Relaxed structures from a DFT study of these cases:
- an O vacancy with 2 Y in place of 2 Hf beside it near the interface of amorphous HfO2 on amorphous InGaZnO4
- an O vacancy near the interface of amorphous HfO2 on amorphous InGaZnO4

They can include metastable forms and reference structures, such as a clean host or a free molecule. Learned potentials proposed many of the starting structures, and made any amorphous part.

A periodic cell (Ga20Hf38In20O159Y2Zn20), relaxed in r2SCAN:
259
Lattice="11 0 0 0 11 0 0 0 26.3517" pbc="T T T"
O 7.898 1.015 0.02
O 6.119 8.379 0.071
In 1.766 9.312 0.251
O 5.214 0.08 0.461
O 4.468 5.699 0.472
Ga 0.925 4.378 0.718
O 3.489 8.27 0.698
In 9.497 2.208 0.867
O 10.414 5.622 0.937
Zn 5.278 2.022 0.996
O 0.25 7.997 1.129
O 7.648 9.784 1.529
Zn 7.054 7.563 1.6
O 7.238 5.471 1.726
In 4.863 9.598 1.837
In 9.738 9.635 1.842
O 0.789 10.332 1.844
In 1.922 1.078 1.918
Zn 7.302 0.61 2.046
O 0.886 2.927 2.029
O 1.9 5.442 1.951
O 3.72 2.173 2.189
In 3.689 6.632 2.229
O 6.711 2.459 2.298
Ga 9.037 5.554 2.3
O 8.861 7.514 2.299
Ga 0.695 6.805 2.479
O 9.299 0.87 2.601
O 9.278 3.688 2.658
O 5.426 7.792 2.762
O 3.228 10.479 2.846
Zn 2.944 3.788 2.858
Zn 6.209 4.227 2.861
O 2.007 7.875 3.158
O 4.527 4.9 3.42
O 5.877 10.914 3.38
Ga 1.617 9.665 3.576
Zn 4.253 0.967 3.723
O 10.507 5.978 3.666
Zn 8.168 2.505 3.843
In 0.145 3.892 3.808
O 10.402 9.377 3.919
O 1.249 0.717 4.077
O 7.749 6.077 4.495
In 9.197 7.695 4.504
In 10.222 0.463 4.58
O 2.036 4.09 4.567
In 5.876 7.292 4.729
Ga 6.881 10.476 4.828
O 3.757 6.919 4.895
O 6.77 3.364 4.976
O 7.367 8.756 4.97
O 8.2 0.789 5.204
O 10.202 2.7 5.196
O 3.755 1.81 5.368
O 2.106 9.548 5.428
In 3.731 4.888 5.462
Ga 7.311 4.891 5.835
Zn 5.433 2.269 6.048
In 2.032 0.744 6.081
Ga 3.06 8.113 6.063
O 6.002 0.216 6.279
O 5.705 5.713 6.263
O 9.967 7.646 6.454
O 10.993 10.852 6.483
O 4.801 8.624 6.643
Zn 0.453 8.92 6.73
Ga 10.608 3.161 6.936
Ga 7.732 1.088 7.079
O 0.089 4.884 7.312
O 8.377 4.966 7.331
O 1.867 7.539 7.324
Ga 4.9 10.282 7.441
O 3.341 4.515 7.453
Ga 9.764 6.203 7.527
O 0.987 2.043 7.605
Zn 5.669 7.122 7.627
O 6.453 2.36 7.688
O 3.175 10.891 7.715
O 9.183 2.276 7.78
Zn 1.786 5.683 7.869
O 8.497 10.714 8.042
In 10.419 0.521 8.433
O 7.264 7.386 8.623
O 0.652 9.713 8.842
In 7.756 3.603 8.908
O 4.499 6.628 9.05
O 5.814 10.584 8.968
Ga 4.256 4.686 9.102
Zn 1.992 2.451 9.17
In 7.553 9.312 9.208
O 10.225 6.766 9.254
Ga 2.426 10.227 9.292
Zn 5.446 1.509 9.466
O 3.874 2.876 9.64
O 6.076 4.647 9.812
O 2.417 5.528 9.822
Ga 10.874 8.404 9.927
O 3.642 9.109 10.071
O 2.124 0.731 10.286
O 7.103 2.14 10.313
Ga 3.194 7.27 10.316
O 10.105 1.022 10.458
O 9.085 4.059 10.498
In 6.293 6.691 10.499
O 9.319 9.211 10.55
Ga 9.581 5.795 10.735
O 0.985 3.07 10.782
O 1.391 7.903 10.86
O 6.458 8.842 10.998
O 4.956 0.758 11.273
In 8.246 0.754 11.309
Ga 1.581 4.724 11.259
Ga 4.924 9.909 11.275
Zn 0.667 0.423 11.546
O 8.151 6.581 11.494
O 4.462 6.718 11.648
In 3.395 2.066 11.654
Zn 6.831 3.405 11.844
O 0.039 5.568 11.829
In 10.18 2.949 12.023
O 3.031 4.123 12.247
In 8.391 8.511 12.398
Ga 1.282 8.3 12.717
O 1.318 10.093 12.747
O 8.174 2.305 12.825
Ga 4.233 5.369 12.844
O 7.634 10.561 12.809
O 4.281 9.564 12.959
O 10.752 1.179 13.142
O 5.795 4.336 13.099
O 10.42 8.227 13.275
O 2.688 1.38 13.429
O 2.218 6.838 13.366
O 0.314 3.701 13.726
O 7.115 7.889 13.84
Zn 10.548 10.201 13.958
Zn 2.954 10.477 14.018
Y 0.224 5.899 14.063
Zn 5.643 9.007 14.11
Hf 7.326 0.799 14.494
Hf 1.137 2.037 14.507
O 4.123 5.502 14.712
O 5.569 2.092 14.926
O 1.882 8.785 14.95
O 9.394 5.758 15.031
Zn 7.842 6.811 15.14
O 8.928 10.67 15.131
Hf 5.492 4.134 15.267
Hf 3.064 7.194 15.34
O 0.517 0.131 15.528
O 6.111 10.565 15.577
O 8.265 2.086 15.702
O 4.789 8.181 15.661
O 2.61 2.618 15.894
O 1.509 5.898 15.91
O 3.184 10.841 16.04
O 6.903 5.231 16.075
O 10.994 2.492 16.196
Y 9.131 4.035 16.221
Hf 9.77 0.909 16.509
Hf 4.369 1.395 16.488
Hf 1.398 9.697 16.713
O 7.669 7.808 16.868
O 4.888 3.615 17.087
Hf 6.032 9.075 17.087
O 10.821 8.077 17.167
O 2.561 7.813 17.305
Hf 1.624 3.207 17.587
O 10.953 4.482 17.572
Hf 0.911 6.465 17.759
O 10.263 10.477 17.898
O 5.733 1.296 17.998
O 8.36 4.563 18.134
O 5.287 7.418 18.133
Hf 6.865 6.007 18.166
Hf 9.094 8.621 18.215
O 9.277 1.955 18.268
O 3.266 2.058 18.338
O 7.556 10.008 18.312
O 2.131 10.206 18.454
O 4.944 9.902 18.647
O 2.187 4.976 18.712
O 0.802 1.989 18.956
Hf 5.097 3.045 19.116
Hf 3.611 8.401 19.099
Hf 9.892 3.817 19.308
O 8.167 7.085 19.256
O 5.805 5 19.504
O 10.661 5.97 19.457
Hf 9.846 0.559 19.639
Hf 6.291 0.175 19.721
O 1.682 7.584 19.687
Hf 2.526 0.721 19.789
O 10.059 8.674 20.022
O 6.792 2.335 20.116
O 4.522 1.199 20.402
Hf 1.466 5.619 20.554
O 0.532 0.079 20.71
O 8.716 4.722 20.654
O 4.296 7.466 20.745
O 2.991 9.796 20.678
O 8.224 10.964 20.668
O 9.635 2.225 20.833
O 4.119 3.76 20.819
O 0.441 3.982 20.885
Hf 9.332 6.652 20.99
Hf 0.823 9.01 21.098
O 2.263 1.927 21.473
O 6.025 9.919 21.474
Hf 7.534 3.414 21.647
Hf 4.698 5.594 21.635
O 0.252 6.951 21.846
O 7.903 7.798 21.836
Hf 0.377 2.203 21.936
O 2.615 5.869 22.139
O 6.577 5.156 22.215
Hf 4.127 2.266 22.348
Hf 4.215 9.161 22.318
Hf 7.952 9.741 22.34
O 10.137 9.485 22.572
O 2.128 8.63 22.664
O 6.171 2.341 22.838
O 4.043 0.158 22.86
O 9.032 5.734 22.949
O 5.147 7.361 23.158
O 8.665 2.95 23.277
O 4.228 4.229 23.252
O 0.641 0.782 23.498
O 0.397 3.359 23.577
Hf 7.275 6.711 23.56
Hf 1.564 6.938 23.564
O 8.556 0.116 23.929
O 7.356 8.744 24.091
O 3.272 2.067 24.306
Hf 9.709 4.403 24.375
Hf 10.409 10.402 24.377
O 3.982 9.227 24.55
O 6.146 0.268 24.552
Hf 7.282 1.996 24.586
O 0.124 5.985 24.692
O 2.998 6.293 24.78
Hf 4.146 0.212 24.888
O 5.93 5.769 24.877
O 0.636 8.599 24.91
Hf 1.226 2.039 25.05
Hf 4.073 4.327 25.22
O 8.478 6.325 25.339
Hf 4.633 7.381 25.353
O 5.606 2.985 25.686
O 8.285 3.566 25.68
Hf 7.297 10.005 25.768
O 10.791 0.806 25.935
Hf 10.162 7.265 25.917
O 9.328 9.261 25.915
O 10.787 3.355 25.971
O 2.313 3.672 26.026
O 2.403 0.374 26.132
Zn 7.002 4.932 26.254

A periodic cell (Ga20Hf38In20O159Y2Zn20, charge -2), relaxed in r2SCAN:
259
Lattice="11 0 0 0 11 0 0 0 26.3517" pbc="T T T"
O 7.864 1.067 0.049
O 6.053 8.407 0.1
In 1.734 9.321 0.219
O 5.19 0.09 0.453
O 4.374 5.726 0.453
Ga 0.876 4.359 0.716
O 3.437 8.272 0.685
In 9.518 2.189 0.882
O 10.387 5.62 0.916
Zn 5.258 2.034 0.991
O 0.212 7.985 1.109
O 7.615 9.794 1.532
Zn 6.989 7.511 1.587
O 7.182 5.43 1.714
In 4.853 9.572 1.814
In 9.696 9.597 1.843
O 0.751 10.309 1.823
In 1.883 1.055 1.897
O 0.77 2.863 1.983
O 1.85 5.38 1.983
Zn 7.281 0.613 2.071
O 3.67 2.153 2.173
O 6.652 2.433 2.333
Ga 8.992 5.527 2.257
In 3.648 6.604 2.253
O 8.798 7.477 2.289
Ga 0.643 6.774 2.448
O 9.284 0.846 2.609
O 9.232 3.669 2.643
O 5.382 7.762 2.783
O 3.205 10.45 2.807
Zn 2.949 3.766 2.885
Zn 6.208 4.205 2.941
O 1.969 7.834 3.118
O 4.502 4.858 3.447
O 5.844 10.874 3.377
Ga 1.607 9.626 3.548
O 10.462 5.943 3.641
Zn 4.227 0.94 3.699
In 0.113 3.862 3.792
Zn 8.162 2.466 3.865
O 10.352 9.31 3.897
O 1.238 0.635 4.068
O 7.687 6.016 4.52
In 9.146 7.628 4.511
In 10.205 0.394 4.575
O 2.002 4.012 4.571
In 5.82 7.232 4.768
Ga 6.843 10.415 4.825
O 3.695 6.825 4.869
O 6.749 3.323 4.972
O 7.328 8.696 4.95
O 8.169 0.725 5.182
O 10.196 2.631 5.168
O 3.741 1.743 5.367
O 2.095 9.445 5.389
In 3.661 4.821 5.542
Ga 7.27 4.833 5.879
In 2.045 0.601 6.072
Zn 5.416 2.182 6.069
Ga 3.016 8.008 6.058
O 5.96 0.112 6.29
O 5.649 5.639 6.288
O 9.939 7.511 6.45
O 10.98 10.719 6.443
O 4.781 8.466 6.639
Zn 0.423 8.773 6.757
Ga 10.66 3.032 6.924
Ga 7.758 1.003 7.066
O 0.103 4.755 7.34
O 1.848 7.384 7.303
O 8.355 4.886 7.358
Ga 4.89 10.132 7.441
O 1.037 1.903 7.545
O 3.317 4.489 7.55
O 6.508 2.291 7.637
Ga 9.787 6.079 7.557
O 9.225 2.154 7.741
Zn 5.529 6.968 7.73
O 3.144 10.664 7.68
O 8.469 10.563 7.954
Zn 1.757 5.587 8.08
In 10.414 0.32 8.389
O 7.175 7.309 8.636
O 0.635 9.47 8.754
In 7.822 3.471 8.923
O 5.783 10.41 8.986
Zn 2.1 2.17 9.099
In 7.581 9.215 9.24
Ga 4.186 4.508 9.294
O 4.518 6.427 9.256
O 10.276 6.596 9.286
Ga 2.394 9.943 9.272
Zn 5.528 1.353 9.441
O 3.985 2.624 9.467
O 6.084 4.464 9.988
O 2.39 5.387 10.027
Ga 10.908 8.251 9.989
O 3.703 8.882 9.999
O 2.207 0.438 10.246
O 7.197 1.926 10.217
O 10.181 0.906 10.308
In 6.355 6.581 10.529
Ga 3.171 7.114 10.544
O 9.34 9.079 10.482
O 8.884 3.931 10.665
Ga 9.623 5.587 10.794
O 1.436 2.691 10.876
O 1.431 7.955 10.994
O 6.517 8.788 11.091
Ga 4.929 9.819 11.146
O 5.063 0.639 11.294
In 8.465 0.817 11.362
Zn 0.673 0.813 11.54
O 8.216 6.532 11.459
In 3.436 1.858 11.555
Ga 1.649 4.359 11.576
Zn 6.782 3.43 11.665
O 0.115 5.389 11.79
O 3.546 3.98 11.913
O 4.591 6.75 11.877
In 8.549 8.43 12.389
O 0.575 10.14 12.588
O 4.267 9.417 12.838
O 7.696 2.094 12.902
Ga 4.443 5.208 12.867
Ga 1.102 8.419 12.894
O 8.234 10.522 12.939
O 10.661 1.624 13.238
In 9.403 3.414 13.205
O 6.086 4.418 13.211
O 10.37 7.754 13.309
O 2.717 1.094 13.357
O 2.143 6.874 13.411
O 1.374 3.902 13.497
Zn 5.539 8.219 13.528
Zn 10.256 10.669 13.847
O 7.307 7.818 13.906
Y 0.253 5.8 14.013
Zn 3.234 10.358 14.139
Hf 1.388 2.164 14.399
Hf 7.389 0.841 14.586
O 4.191 5.499 14.71
O 1.869 8.89 14.824
O 5.667 2.278 15.118
Hf 5.693 4.3 15.316
Zn 8.307 7.053 15.291
Hf 2.99 7.156 15.279
O 4.752 8.177 15.372
O 8.965 10.759 15.368
O 0.656 0.28 15.525
O 8.424 2.217 15.595
O 6.048 10.81 15.722
O 2.835 2.612 15.867
O 1.62 5.728 15.883
O 9.975 6.166 15.879
O 0.149 2.748 15.991
O 7.191 5.449 15.951
O 3.366 10.742 16.073
Y 9.117 4.177 16.334
Hf 9.993 1.091 16.499
Hf 4.486 1.331 16.505
Hf 1.356 9.759 16.698
O 7.614 8.198 16.802
Hf 5.823 9.073 16.8
O 2.435 7.885 17.196
O 10.809 8.306 17.163
O 5.316 4.217 17.32
Hf 0.576 6.445 17.442
Hf 1.731 3.36 17.477
O 10.906 4.418 17.671
O 5.146 7.425 17.948
O 10.449 10.637 17.877
O 5.807 1.458 18.049
O 9.361 2.072 18.219
O 8.231 4.58 18.216
Hf 6.705 6.014 18.157
Hf 9.067 8.812 18.183
O 3.426 2.276 18.279
O 2.259 10.306 18.372
O 2.113 5.176 18.582
O 5.097 9.918 18.568
O 7.948 10.447 18.585
O 1.003 2.057 18.768
Hf 3.533 8.516 19.024
Hf 5.165 3.205 19.136
O 8.096 7.204 19.131
Hf 9.846 3.871 19.345
O 10.578 6.125 19.359
Hf 9.631 0.55 19.598
Hf 2.527 0.87 19.686
O 5.805 5.234 19.731
O 1.644 7.803 19.717
Hf 6.282 0.273 19.761
O 9.961 8.838 20.026
O 6.807 2.484 20.155
O 4.522 1.28 20.39
Hf 1.39 5.79 20.384
O 0.437 0.188 20.619
O 2.959 9.933 20.644
O 8.695 4.831 20.688
O 4.25 7.596 20.674
O 9.648 2.28 20.753
O 4.114 3.829 20.806
O 0.452 4.063 20.794
O 8.109 0.203 20.93
Hf 9.25 6.783 20.913
Hf 0.782 9.146 21.062
O 2.243 1.976 21.43
O 5.964 9.954 21.462
Hf 4.659 5.713 21.601
Hf 7.492 3.548 21.697
O 0.157 7.047 21.784
O 7.834 7.862 21.841
Hf 0.354 2.258 21.867
O 2.546 5.954 22.012
Hf 4.098 2.34 22.323
O 6.51 5.222 22.299
Hf 4.16 9.23 22.263
Hf 7.882 9.81 22.387
O 2.064 8.706 22.631
O 10.046 9.553 22.587
O 4.011 0.225 22.85
O 6.136 2.425 22.871
O 8.968 5.783 22.96
O 5.073 7.408 23.114
O 8.674 2.957 23.238
O 4.144 4.298 23.226
O 0.586 0.828 23.457
O 0.375 3.404 23.53
Hf 1.509 6.975 23.465
Hf 7.233 6.758 23.577
O 8.508 0.16 24.003
O 7.27 8.791 24.123
O 3.242 2.126 24.298
Hf 9.68 4.44 24.338
Hf 10.378 10.437 24.375
O 3.935 9.277 24.535
O 6.111 0.318 24.552
Hf 7.288 2.017 24.566
O 0.086 6.03 24.642
O 2.935 6.346 24.718
Hf 4.112 0.255 24.87
O 5.872 5.838 24.89
O 0.59 8.644 24.885
Hf 1.186 2.078 25.003
Hf 4.01 4.361 25.192
Hf 4.559 7.422 25.333
O 8.429 6.382 25.358
O 8.238 3.615 25.615
O 5.566 3.058 25.712
Hf 7.251 10.047 25.791
O 10.777 0.835 25.924
O 10.736 3.373 25.93
Hf 10.128 7.289 25.885
O 9.291 9.287 25.916
O 2.259 3.699 26.008
O 2.367 0.397 26.106
Zn 6.894 4.89 26.244

A periodic cell (Ga20Hf38In20O159Y2Zn20, charge -2), relaxed in r2SCAN:
259
Lattice="11 0 0 0 11 0 0 0 26.3517" pbc="T T T"
O 7.876 1.071 0.063
O 6.045 8.411 0.116
In 1.728 9.324 0.22
O 5.195 0.092 0.468
O 4.363 5.728 0.462
Ga 0.871 4.354 0.719
O 3.427 8.271 0.692
In 9.539 2.173 0.895
O 10.387 5.617 0.916
Zn 5.248 2.035 0.996
O 0.204 7.982 1.118
O 7.62 9.79 1.544
Zn 6.979 7.489 1.582
O 7.176 5.418 1.707
In 4.85 9.564 1.816
O 0.744 10.303 1.834
In 1.88 1.047 1.898
In 9.692 9.578 1.851
O 0.753 2.848 1.982
O 1.841 5.367 1.996
Zn 7.274 0.608 2.072
O 3.661 2.148 2.182
Ga 8.986 5.519 2.248
O 6.637 2.421 2.349
In 3.637 6.601 2.252
O 8.784 7.463 2.301
Ga 0.634 6.766 2.453
O 9.274 0.852 2.635
O 9.226 3.665 2.642
O 5.373 7.75 2.789
O 3.201 10.442 2.813
Zn 2.943 3.764 2.884
Zn 6.206 4.198 2.938
O 1.963 7.822 3.125
O 5.84 10.859 3.384
O 4.501 4.848 3.454
O 10.456 5.934 3.647
Ga 1.608 9.615 3.553
Zn 4.226 0.932 3.701
In 0.102 3.851 3.792
Zn 8.162 2.447 3.86
O 10.338 9.293 3.908
O 1.228 0.621 4.077
O 7.675 5.993 4.52
In 9.136 7.607 4.519
In 10.197 0.374 4.586
O 1.991 3.993 4.574
In 5.806 7.205 4.765
Ga 6.835 10.387 4.828
O 3.681 6.802 4.882
O 6.752 3.293 4.981
O 7.314 8.667 4.969
O 8.163 0.69 5.2
O 10.183 2.625 5.174
O 3.736 1.731 5.372
O 2.087 9.426 5.395
In 3.658 4.793 5.538
Ga 7.264 4.809 5.876
In 2.036 0.588 6.072
Zn 5.42 2.156 6.06
Ga 3.002 7.987 6.068
O 5.947 0.083 6.294
O 5.644 5.613 6.293
O 9.919 7.489 6.468
O 10.972 10.699 6.457
O 4.77 8.438 6.651
Zn 0.401 8.755 6.771
Ga 10.644 3.024 6.928
Ga 7.745 0.963 7.073
O 1.832 7.374 7.321
O 0.078 4.743 7.382
O 8.344 4.862 7.36
Ga 4.869 10.106 7.441
O 1.02 1.89 7.545
O 3.298 4.456 7.541
O 6.496 2.255 7.643
Ga 9.759 6.069 7.587
O 9.215 2.128 7.744
Zn 5.546 6.946 7.728
O 3.123 10.646 7.68
O 8.461 10.535 7.979
Zn 1.75 5.564 8.07
In 10.404 0.314 8.398
O 7.189 7.265 8.667
O 0.587 9.445 8.78
In 7.818 3.442 8.912
O 5.767 10.383 8.984
Zn 2.094 2.15 9.089
O 4.501 6.401 9.229
Ga 4.18 4.484 9.27
O 10.202 6.597 9.332
In 7.565 9.19 9.258
Ga 2.358 9.915 9.262
Zn 5.515 1.329 9.418
O 3.975 2.603 9.462
O 6.078 4.445 9.958
O 2.378 5.356 10.024
Ga 10.873 8.245 10.044
O 3.681 8.857 9.96
O 2.181 0.41 10.237
O 7.189 1.887 10.208
O 10.143 0.856 10.331
In 6.327 6.562 10.532
Ga 3.147 7.094 10.51
O 9.283 9.017 10.555
O 8.879 3.903 10.653
Ga 9.611 5.557 10.818
O 1.425 2.662 10.867
O 1.424 7.932 10.996
O 6.48 8.75 11.074
Ga 4.9 9.796 11.115
O 5.056 0.617 11.274
In 8.422 0.749 11.375
Zn 0.655 0.802 11.546
In 3.42 1.817 11.543
Zn 6.742 3.346 11.612
Ga 1.648 4.324 11.571
O 8.166 6.399 11.629
O 0.094 5.312 11.808
O 4.549 6.737 11.834
O 3.549 3.937 11.92
In 8.555 8.436 12.507
O 0.528 10.114 12.574
Ga 4.394 5.219 12.848
O 4.198 9.411 12.799
O 7.691 2.079 12.892
Ga 1.111 8.404 12.903
O 8.138 10.494 12.975
O 6.115 4.496 13.091
O 10.666 1.64 13.243
In 9.418 3.377 13.151
O 10.396 7.684 13.233
O 2.694 1.058 13.338
O 2.172 6.863 13.421
O 1.385 3.879 13.496
Zn 5.471 8.227 13.488
Zn 7.614 5.773 13.645
O 7.185 7.632 13.816
Zn 10.33 10.683 13.918
Y 0.314 5.785 14.046
Zn 3.205 10.331 14.151
Hf 1.434 2.159 14.43
Hf 7.41 0.82 14.606
O 4.219 5.507 14.671
O 1.827 8.869 14.823
O 5.651 2.223 15.101
Hf 3.004 7.159 15.305
Hf 5.589 4.21 15.388
O 4.748 8.184 15.352
O 8.999 10.753 15.373
O 0.677 0.287 15.513
O 7.258 5.179 15.548
O 8.475 2.214 15.562
O 6.084 10.788 15.76
O 2.907 2.616 15.857
O 1.765 5.655 15.933
O 10.204 6.043 15.919
O 0.186 2.765 15.985
O 3.365 10.719 16.069
Y 9.127 4.224 16.294
Hf 10.016 1.12 16.508
Hf 4.509 1.261 16.533
Hf 1.311 9.733 16.732
Hf 5.827 9.025 16.815
O 7.499 8.024 16.98
O 2.412 7.911 17.193
O 10.797 8.284 17.182
O 5.377 4.317 17.348
Hf 0.551 6.39 17.393
Hf 1.769 3.366 17.489
O 10.93 4.356 17.745
O 10.472 10.633 17.847
O 5.05 7.438 17.967
O 5.855 1.493 18.054
O 9.352 2.054 18.227
O 8.208 4.678 18.151
Hf 6.735 6.14 18.214
Hf 9.041 8.768 18.164
O 3.48 2.29 18.278
O 2.26 10.306 18.377
O 2.15 5.139 18.617
O 5.097 9.95 18.56
O 7.958 10.431 18.56
O 1.052 2.01 18.728
Hf 3.514 8.533 19.029
Hf 5.205 3.241 19.148
Hf 9.806 3.849 19.341
O 8.092 7.236 19.263
O 10.573 6.157 19.359
Hf 9.652 0.496 19.598
Hf 6.297 0.273 19.746
Hf 2.554 0.874 19.69
O 5.805 5.328 19.758
O 1.663 7.814 19.755
O 9.972 8.92 20.008
O 6.836 2.539 20.165
O 4.558 1.294 20.395
Hf 1.376 5.789 20.361
O 0.466 0.204 20.633
O 9.669 2.245 20.737
O 8.673 4.833 20.672
O 4.257 7.637 20.699
O 2.964 9.96 20.658
O 4.17 3.837 20.814
O 0.417 4.062 20.78
O 8.108 0.195 20.915
Hf 9.262 6.765 20.95
Hf 0.785 9.159 21.067
O 2.262 2.006 21.418
O 5.973 9.957 21.468
Hf 4.66 5.746 21.603
Hf 7.489 3.579 21.734
O 0.153 7.065 21.8
Hf 0.363 2.252 21.854
O 7.866 7.865 21.889
O 2.539 5.949 21.995
Hf 4.112 2.35 22.328
O 6.501 5.242 22.324
Hf 4.167 9.239 22.265
Hf 7.881 9.818 22.393
O 2.074 8.709 22.641
O 10.051 9.568 22.593
O 4.021 0.24 22.859
O 6.147 2.436 22.895
O 8.956 5.747 22.963
O 5.074 7.415 23.13
O 8.699 2.937 23.233
O 4.138 4.304 23.229
O 0.598 0.827 23.46
O 0.389 3.4 23.528
Hf 1.517 6.974 23.452
Hf 7.233 6.766 23.601
O 8.511 0.169 24.01
O 7.254 8.808 24.136
O 3.252 2.135 24.313
Hf 9.697 4.426 24.334
Hf 10.384 10.439 24.378
O 3.938 9.285 24.548
O 6.116 0.328 24.571
Hf 7.315 2.007 24.567
O 0.088 6.03 24.635
O 2.936 6.344 24.72
Hf 4.118 0.26 24.876
O 5.868 5.846 24.908
O 0.59 8.649 24.89
Hf 1.194 2.079 25.001
Hf 4.002 4.362 25.192
Hf 4.552 7.425 25.339
O 8.429 6.414 25.359
O 8.24 3.622 25.599
O 5.569 3.079 25.737
Hf 7.251 10.047 25.803
O 10.79 0.832 25.932
O 10.737 3.365 25.931
Hf 10.134 7.29 25.88
O 9.292 9.29 25.921
O 2.256 3.7 26.018
O 2.373 0.397 26.117
Zn 6.863 4.848 26.246
